Relaxed structures: I4/mcm Mo5Si3(100) on Fm-3m Cu(100)

1 cell of Mo5Si3(100) on 8 of Cu(100), with [001] along [011]; the film is strained by +4.8% and +3.2% in the plane and −2.2% along its normal. The learned potential PET-MAD placed the film on the substrate, for up to three pairs of terminations. DFT then relaxed up to 6 Å on each side of the interface, with the rest of the substrate held and the rest of the film rigid, and the same atoms of each slab alone.

The interface (56 Cu, 30 Mo and 18 Si atoms), relaxed in r2SCAN+rVV10:
104
Lattice="5.0479 0 0 0 10.0957 0 0 0 38.4" pbc="T T F"
Cu 0 2.523 6.589
Cu 2.524 2.523 6.589
Cu 0 5.047 6.589
Cu 2.524 5.047 6.589
Cu 0 7.571 6.589
Cu 2.524 7.571 6.589
Cu 0 10.095 6.589
Cu 2.524 10.095 6.589
Cu 1.261 1.261 8.307
Cu 3.785 1.261 8.307
Cu 1.261 3.784 8.307
Cu 3.785 3.784 8.307
Cu 1.261 6.308 8.307
Cu 3.785 6.308 8.307
Cu 1.261 8.832 8.307
Cu 3.785 8.832 8.307
Cu 0.001 0.001 10.085
Cu 2.525 0.001 10.085
Cu 0.001 2.525 10.085
Cu 2.525 2.525 10.085
Cu 0.001 5.049 10.085
Cu 2.525 5.049 10.085
Cu 0.001 7.573 10.085
Cu 2.525 7.573 10.085
Cu 1.262 1.262 11.839
Cu 3.786 1.262 11.839
Cu 1.262 3.786 11.839
Cu 3.786 3.786 11.839
Cu 1.262 6.31 11.839
Cu 3.786 6.31 11.839
Cu 1.262 8.834 11.839
Cu 3.786 8.834 11.839
Cu 2.503 2.561 13.598
Cu 5.029 2.563 13.597
Cu 0.03 5.045 13.619
Cu 2.543 5.06 13.619
Cu 0.019 7.559 13.619
Cu 2.555 7.574 13.619
Cu 2.504 10.056 13.597
Cu 5.027 10.058 13.598
Cu 3.73 1.25 15.264
Cu 1.206 1.273 15.265
Cu 3.76 3.844 15.414
Cu 1.348 6.315 15.398
Cu 3.873 6.302 15.399
Cu 1.237 8.775 15.415
Cu 1.295 3.829 15.48
Cu 3.82 8.789 15.48
Cu 2.417 0.068 16.908
Cu 4.937 2.454 16.907
Cu 0.135 5.296 17.198
Cu 2.656 7.32 17.197
Cu 4.998 0.075 17.324
Cu 2.47 2.446 17.324
Cu 2.717 4.837 17.517
Cu 0.19 7.779 17.514
Mo 0.441 3.542 18.974
Mo 2.965 9.072 18.974
Si 4.135 1.324 19.25
Si 1.611 1.194 19.25
Mo 1.534 6.306 19.439
Mo 4.06 6.312 19.439
Mo 2.866 3.531 20.083
Mo 0.343 9.084 20.083
Si 0.277 4.681 21.075
Si 2.801 7.934 21.076
Mo 2.897 0.504 21.446
Mo 0.372 2.015 21.446
Mo 2.842 5.47 21.988
Mo 0.319 7.146 21.988
Si 2.861 2.921 22.51
Si 0.337 9.693 22.51
Mo 0.329 4.037 23.42
Mo 2.854 8.578 23.42
Mo 1.596 1.26 24.081
Mo 4.119 1.258 24.082
Si 1.594 6.306 24.082
Si 4.12 6.308 24.081
Mo 2.856 4.037 24.786
Mo 0.335 8.578 24.787
Si 0.33 2.96 25.656
Si 2.859 9.655 25.655
Mo 0.329 5.517 26.208
Mo 2.86 7.099 26.212
Mo 0.337 0.468 26.662
Mo 2.854 2.053 26.661
Si 2.855 4.633 27.187
Si 0.336 7.983 27.187
Mo 0.334 3.583 28.095
Mo 2.859 9.036 28.094
Si 1.591 1.263 28.745
Si 4.115 1.26 28.739
Mo 1.597 6.309 28.798
Mo 4.12 6.309 28.799
Mo 2.858 3.566 29.464
Mo 0.335 9.053 29.465
Si 0.344 4.623 30.486
Si 2.864 7.998 30.484
Mo 2.853 0.537 30.8
Mo 0.317 1.987 30.8
Mo 2.871 5.419 31.162
Mo 0.348 7.21 31.165
Si 2.825 2.875 31.871
Si 0.316 9.746 31.872

The strained slab of I4/mcm Mo5Si3(100) alone (30 Mo and 18 Si atoms), relaxed in r2SCAN+rVV10:
48
Lattice="5.0479 0 0 0 10.0957 0 0 0 25.92" pbc="T T F"
Mo 0.339 3.477 6.578
Mo 2.863 9.127 6.578
Si 1.597 1.252 6.706
Si 4.121 1.256 6.706
Mo 1.597 6.3 7.082
Mo 4.12 6.301 7.083
Mo 2.857 3.496 7.633
Mo 0.334 9.106 7.635
Si 0.332 4.682 8.631
Si 2.856 7.922 8.63
Mo 2.861 0.462 8.938
Mo 0.335 2.047 8.937
Mo 2.858 5.439 9.53
Mo 0.335 7.167 9.53
Si 2.859 2.901 10.046
Si 0.335 9.704 10.047
Mo 0.332 4.01 10.965
Mo 2.858 8.593 10.964
Mo 1.597 1.255 11.618
Mo 4.12 1.253 11.619
Si 1.595 6.301 11.62
Si 4.121 6.303 11.618
Mo 2.857 4.032 12.324
Mo 0.336 8.573 12.325
Si 0.331 2.955 13.194
Si 2.86 9.649 13.193
Mo 0.33 5.512 13.745
Mo 2.861 7.094 13.749
Mo 0.339 0.463 14.2
Mo 2.855 2.047 14.198
Si 2.856 4.628 14.725
Si 0.337 7.978 14.725
Mo 0.335 3.578 15.632
Mo 2.86 9.031 15.632
Si 1.592 1.258 16.282
Si 4.117 1.254 16.276
Mo 1.598 6.304 16.335
Mo 4.121 6.304 16.336
Mo 2.859 3.561 17.001
Mo 0.336 9.047 17.002
Si 0.345 4.617 18.024
Si 2.865 7.993 18.021
Mo 2.854 0.532 18.338
Mo 0.318 1.982 18.337
Mo 2.872 5.414 18.7
Mo 0.349 7.205 18.703
Si 2.827 2.87 19.408
Si 0.317 9.741 19.41

The interface (56 Cu, 30 Mo and 18 Si atoms), relaxed in r2SCAN+rVV10:
104
Lattice="5.0479 0 0 0 10.0957 0 0 0 38.4" pbc="T T F"
Cu 0 2.523 6.815
Cu 2.524 2.523 6.815
Cu 0 5.047 6.815
Cu 2.524 5.047 6.815
Cu 0 7.571 6.815
Cu 2.524 7.571 6.815
Cu 0 10.095 6.815
Cu 2.524 10.095 6.815
Cu 1.261 1.261 8.533
Cu 3.785 1.261 8.533
Cu 1.261 3.784 8.533
Cu 3.785 3.784 8.533
Cu 1.261 6.308 8.533
Cu 3.785 6.308 8.533
Cu 1.261 8.832 8.533
Cu 3.785 8.832 8.533
Cu 0.001 0.001 10.31
Cu 2.525 0.001 10.31
Cu 0.001 2.525 10.31
Cu 2.525 2.525 10.31
Cu 0.001 5.049 10.31
Cu 2.525 5.049 10.31
Cu 0.001 7.573 10.31
Cu 2.525 7.573 10.31
Cu 1.262 1.262 12.064
Cu 3.786 1.262 12.064
Cu 1.262 3.786 12.064
Cu 3.786 3.786 12.064
Cu 1.262 6.31 12.064
Cu 3.786 6.31 12.064
Cu 1.262 8.834 12.064
Cu 3.786 8.834 12.064
Cu 0 2.523 13.822
Cu 2.524 2.523 13.822
Cu 0 5.071 13.822
Cu 2.523 5.071 13.822
Cu 0 7.571 13.85
Cu 2.524 7.571 13.85
Cu 2.524 10.072 13.822
Cu 5.047 10.072 13.822
Cu 1.262 1.235 15.548
Cu 3.785 3.81 15.547
Cu 3.786 1.222 15.569
Cu 1.261 3.823 15.569
Cu 1.261 6.317 15.64
Cu 3.786 8.824 15.641
Cu 3.785 6.309 15.659
Cu 1.261 8.832 15.66
Cu 2.522 2.522 17.234
Cu 5.046 2.522 17.234
Cu 0.05 0.085 17.445
Cu 2.478 0.086 17.441
Cu 2.57 4.959 17.442
Cu 4.998 4.959 17.442
Cu 2.522 7.57 17.462
Cu 5.046 7.569 17.462
Si 1.26 6.124 18.919
Si 3.784 9.013 18.919
Mo 3.784 1.729 19.404
Mo 1.259 3.312 19.404
Mo 3.783 6.615 19.811
Mo 1.26 8.521 19.811
Si 1.259 0.897 20.187
Si 3.783 4.143 20.188
Mo 1.258 5.241 21.227
Mo 3.784 9.894 21.226
Mo 2.521 2.519 21.891
Mo 5.045 2.519 21.891
Si 2.521 7.568 21.854
Si 5.045 7.568 21.852
Mo 3.782 5.291 22.577
Mo 1.26 9.845 22.576
Si 3.784 0.849 23.472
Si 1.258 4.19 23.473
Mo 1.255 6.776 23.984
Mo 3.786 8.358 23.988
Mo 1.263 1.727 24.438
Mo 3.78 3.312 24.437
Si 3.781 5.868 24.991
Si 1.262 9.264 24.991
Mo 3.783 0.251 25.86
Mo 1.258 4.786 25.862
Si 2.522 2.519 26.566
Si 5.044 2.518 26.567
Mo 2.52 7.565 26.567
Mo 5.046 7.567 26.566
Mo 1.26 0.243 27.241
Mo 3.785 4.795 27.242
Si 1.259 5.895 28.167
Si 3.782 9.239 28.167
Mo 3.78 1.698 28.661
Mo 1.261 3.346 28.662
Mo 3.792 6.824 29.216
Mo 1.259 8.31 29.217
Si 1.257 0.869 29.588
Si 3.782 4.17 29.589
Mo 1.264 5.336 30.604
Mo 3.78 9.801 30.601
Mo 0.004 2.52 31.108
Mo 2.516 2.525 31.107
Si 0.001 7.574 31.416
Si 2.524 7.564 31.41
Mo 3.801 5.27 31.671
Mo 1.275 9.871 31.673

The strained slab of I4/mcm Mo5Si3(100) alone (30 Mo and 18 Si atoms), relaxed in r2SCAN+rVV10:
48
Lattice="5.0479 0 0 0 10.0957 0 0 0 25.92" pbc="T T F"
Si 1.233 6.014 6.511
Si 3.752 9.102 6.511
Mo 3.778 1.52 7.195
Mo 1.253 3.501 7.196
Mo 3.763 6.784 7.576
Mo 1.239 8.333 7.575
Si 1.255 0.874 7.908
Si 3.778 4.147 7.907
Mo 1.239 5.271 8.927
Mo 3.765 9.846 8.927
Mo 2.523 2.509 9.573
Mo 5.047 2.512 9.573
Si 2.508 7.556 9.62
Si 5.032 7.562 9.618
Mo 3.771 5.256 10.288
Mo 1.25 9.862 10.287
Si 3.784 0.848 11.181
Si 1.256 4.173 11.181
Mo 1.252 6.768 11.712
Mo 3.783 8.35 11.715
Mo 1.26 1.719 12.166
Mo 3.776 3.303 12.165
Si 3.777 5.86 12.719
Si 1.258 9.256 12.718
Mo 3.78 0.242 13.588
Mo 1.254 4.778 13.589
Si 2.518 2.51 14.293
Si 5.04 2.509 14.295
Mo 2.517 7.557 14.294
Mo 5.042 7.559 14.294
Mo 1.256 0.234 14.968
Mo 3.781 4.787 14.969
Si 1.256 5.887 15.894
Si 3.779 9.231 15.894
Mo 3.777 1.689 16.388
Mo 1.257 3.337 16.39
Mo 3.788 6.815 16.944
Mo 1.256 8.302 16.944
Si 1.254 0.861 17.315
Si 3.778 4.162 17.317
Mo 1.26 5.327 18.331
Mo 3.776 9.793 18.329
Mo 0 2.512 18.835
Mo 2.512 2.516 18.834
Si 2.521 7.556 19.138
Si 5.045 7.565 19.143
Mo 3.798 5.262 19.399
Mo 1.272 9.862 19.4

The interface (56 Cu, 30 Mo and 18 Si atoms), relaxed in r2SCAN+rVV10:
104
Lattice="5.0479 0 0 0 10.0957 0 0 0 40.32" pbc="T T F"
Cu 0 2.523 7.331
Cu 2.524 2.523 7.331
Cu 0 5.047 7.331
Cu 2.524 5.047 7.331
Cu 0 7.571 7.331
Cu 2.524 7.571 7.331
Cu 0 10.095 7.331
Cu 2.524 10.095 7.331
Cu 1.261 1.261 9.049
Cu 3.785 1.261 9.049
Cu 1.261 3.784 9.049
Cu 3.785 3.784 9.049
Cu 1.261 6.308 9.049
Cu 3.785 6.308 9.049
Cu 1.261 8.832 9.049
Cu 3.785 8.832 9.049
Cu 0.001 0.001 10.827
Cu 2.525 0.001 10.827
Cu 0.001 2.525 10.827
Cu 2.525 2.525 10.827
Cu 0.001 5.049 10.827
Cu 2.525 5.049 10.827
Cu 0.001 7.573 10.827
Cu 2.525 7.573 10.827
Cu 1.262 1.262 12.58
Cu 3.786 1.262 12.58
Cu 1.262 3.786 12.58
Cu 3.786 3.786 12.58
Cu 1.262 6.31 12.58
Cu 3.786 6.31 12.58
Cu 1.262 8.834 12.58
Cu 3.786 8.834 12.58
Cu 0.002 2.436 14.312
Cu 2.524 2.436 14.312
Cu 2.525 7.66 14.312
Cu 5.047 7.66 14.312
Cu 2.521 0 14.404
Cu 5.045 0 14.403
Cu 0.001 5.048 14.401
Cu 2.525 5.048 14.402
Cu 1.264 3.547 16.027
Cu 3.788 3.566 16.008
Cu 1.264 6.53 16.008
Cu 3.788 6.549 16.027
Cu 1.26 1.165 16.32
Cu 3.784 1.181 16.285
Cu 1.256 8.915 16.285
Cu 3.779 8.931 16.321
Cu 0.002 5.048 17.312
Cu 2.525 5.048 17.314
Cu 5.039 2.444 18.039
Cu 2.542 2.45 18.037
Cu 0.016 7.647 18.037
Cu 2.513 7.651 18.04
Cu 2.492 0.005 18.373
Cu 5.016 10.091 18.374
Mo 1.26 4.31 19.352
Mo 3.79 5.785 19.352
Si 3.787 3.256 19.931
Si 1.264 6.839 19.931
Mo 1.262 2.214 20.77
Mo 3.788 7.881 20.77
Si 0 -0.001 21.221
Si 2.524 0 21.22
Mo 0.001 5.047 21.588
Mo 2.525 5.048 21.586
Mo 3.786 2.238 22.221
Mo 1.262 7.857 22.222
Si 1.264 3.321 23.068
Si 3.786 6.774 23.069
Mo 1.262 0.718 23.513
Mo 3.786 9.378 23.513
Mo 3.786 4.194 24.095
Mo 1.263 5.901 24.095
Si 3.788 1.644 24.623
Si 1.263 8.451 24.623
Mo 1.263 2.78 25.462
Mo 3.785 7.315 25.464
Mo 2.525 0.001 26.168
Si 0.001 5.048 26.168
Si 2.524 5.047 26.169
Mo 0 10.094 26.169
Mo 3.786 2.778 26.873
Mo 1.265 7.318 26.874
Si 1.26 1.7 27.743
Si 3.788 8.395 27.742
Mo 1.262 4.234 28.271
Mo 3.789 5.864 28.27
Mo 3.782 0.724 28.787
Mo 1.265 9.374 28.789
Si 3.785 3.356 29.238
Si 1.267 6.747 29.239
Mo 1.26 2.237 30.207
Mo 3.787 7.868 30.209
Mo 0.001 5.054 30.803
Mo 2.526 5.052 30.804
Si 2.52 0.002 31.04
Si 5.044 0.004 31.035
Mo 3.788 2.355 31.492
Mo 1.265 7.754 31.493
Si 1.264 3.326 32.489
Si 3.79 6.782 32.492
Mo 3.784 4.35 33.089
Mo 1.259 5.757 33.091

The strained slab of I4/mcm Mo5Si3(100) alone (30 Mo and 18 Si atoms), relaxed in r2SCAN+rVV10:
48
Lattice="5.0479 0 0 0 10.0957 0 0 0 26.88" pbc="T T F"
Mo 1.26 4.239 6.571
Mo 3.782 5.847 6.572
Si 3.784 3.328 7.062
Si 1.26 6.758 7.063
Mo 1.26 2.324 8.156
Mo 3.784 7.764 8.156
Si 2.522 10.092 8.57
Si 5.046 10.091 8.57
Mo 2.522 5.043 8.78
Mo 5.046 5.043 8.78
Mo 3.784 2.25 9.418
Mo 1.26 7.837 9.418
Si 1.26 3.385 10.367
Si 3.784 6.702 10.367
Mo 1.26 0.741 10.844
Mo 3.783 9.345 10.844
Mo 3.784 4.217 11.351
Mo 1.26 5.87 11.351
Si 3.785 1.663 11.863
Si 1.26 8.424 11.863
Mo 1.261 2.775 12.735
Mo 3.783 7.311 12.736
Si 2.521 5.042 13.442
Si 5.047 5.043 13.44
Mo 2.523 10.092 13.441
Mo 5.045 10.089 13.441
Mo 3.783 2.773 14.146
Mo 1.262 7.314 14.147
Si 1.257 1.696 15.016
Si 3.786 8.39 15.015
Mo 1.259 4.229 15.544
Mo 3.786 5.859 15.543
Mo 3.78 0.72 16.06
Mo 1.262 9.37 16.062
Si 3.783 3.352 16.511
Si 1.264 6.742 16.512
Mo 1.257 2.233 17.48
Mo 3.784 7.864 17.482
Mo 2.523 5.047 18.077
Mo 5.046 5.05 18.076
Si 5.041 -0.001 18.308
Si 2.517 10.093 18.312
Mo 3.786 2.351 18.765
Mo 1.263 7.749 18.765
Si 1.262 3.321 19.761
Si 3.787 6.777 19.765
Mo 3.782 4.345 20.362
Mo 1.256 5.752 20.363
